Relaxed point defects in TaIr3 (Pm-3m)

Each is one defect in a periodic cell, named by the atoms that it adds and removes. Nearby atoms may have rearranged, and its site needn't be the most stable one. Unless it was free, the lattice is the bulk crystal's, which may come from another functional.

One interstitial He atom (HeIr12Ta4), relaxed in r2SCAN with the lattice free:
17
Lattice="3.9691 3.9229 3.9228 -3.9689 3.9228 -3.9228 -3.9691 3.9228 3.9229" pbc="T T T"
Ir -1.998 3.905 -1.964
Ir -4.022 5.847 -1.99
Ta -0.022 3.905 -0.009
Ir -2.116 5.762 -0.009
Ta -7.62 7.827 -0.009
Ta -4.027 7.827 -0.009
He -1.367 7.826 -0.008
Ir 1.854 3.905 1.848
Ir -1.998 3.904 1.945
Ir -0.053 5.885 1.933
Ir -4.022 5.847 1.971
Ir -4.022 9.808 1.971
Ir -2.116 7.827 2.057
Ir -1.998 5.873 3.914
Ir 1.854 5.97 3.913
Ta -0.022 7.827 3.913
Ir -1.998 9.782 3.914
